Relaxed structures: HfSe2 on WTe2

In the stack, the two sheets are strained by up to about 3% to share a cell.

The stack (Hf12Se24Te26W13), relaxed in r2SCAN+rVV10:
75
Lattice="12.8852 0 0 6.4426 11.1589 0 0 0 24.3734" pbc="T T F"
Te 7.434 0.286 7.013
Te 3.965 1.144 7.012
Te 13.381 2.003 7.012
Te 9.912 2.861 7.012
Te 6.443 3.72 7.013
Te 2.974 4.578 7.013
Te 12.389 5.436 7.013
Te 8.921 6.295 7.013
Te 5.451 7.153 7.012
Te 14.868 8.011 7.013
Te 11.399 8.87 7.012
Te 7.93 9.728 7.012
Te 17.345 10.586 7.012
W -0.001 0 8.796
W 9.416 0.858 8.799
W 5.947 1.717 8.8
W 2.476 2.575 8.799
W 11.893 3.434 8.799
W 8.425 4.292 8.8
W 4.956 5.149 8.8
W 14.371 6.008 8.8
W 10.904 6.868 8.799
W 7.435 7.726 8.798
W 16.851 8.582 8.798
W 13.382 9.442 8.8
W 9.912 10.302 8.798
Te 7.433 0.285 10.589
Te 3.962 1.148 10.585
Te 13.376 2.003 10.583
Te 9.911 2.86 10.588
Te 6.443 3.72 10.589
Te 2.972 4.578 10.59
Te 12.389 5.437 10.591
Te 8.924 6.297 10.586
Te 5.454 7.151 10.583
Te 14.869 8.008 10.59
Te 11.4 8.873 10.587
Te 7.93 9.73 10.577
Te 17.345 10.582 10.581
Se 4.607 0.167 14.246
Se 1.388 2.03 14.248
Se 7.827 2.031 14.241
Se 4.605 3.89 14.242
Se 11.049 3.891 14.242
Se 7.824 5.748 14.245
Se 14.269 5.75 14.24
Se 4.601 7.612 14.248
Se 11.047 7.606 14.243
Se 14.267 9.471 14.242
Se 11.048 0.174 14.251
Se 7.826 9.468 14.255
Hf 0.31 0.17 15.815
Hf 6.753 0.17 15.817
Hf 3.531 2.029 15.816
Hf 9.974 2.03 15.816
Hf 6.752 3.89 15.817
Hf 13.195 3.889 15.815
Hf 3.531 5.749 15.816
Hf 9.974 5.75 15.816
Hf 6.752 7.61 15.815
Hf 13.195 7.609 15.815
Hf 9.974 9.469 15.815
Hf 16.417 9.469 15.816
Se 2.458 0.17 17.387
Se 8.899 0.17 17.387
Se 5.679 2.03 17.386
Se 12.122 2.031 17.387
Se 2.458 3.891 17.387
Se 8.901 3.889 17.387
Se 5.678 5.749 17.387
Se 12.122 5.749 17.387
Se 8.901 7.608 17.387
Se 15.342 7.609 17.387
Se 5.678 9.469 17.388
Se 12.122 9.468 17.387
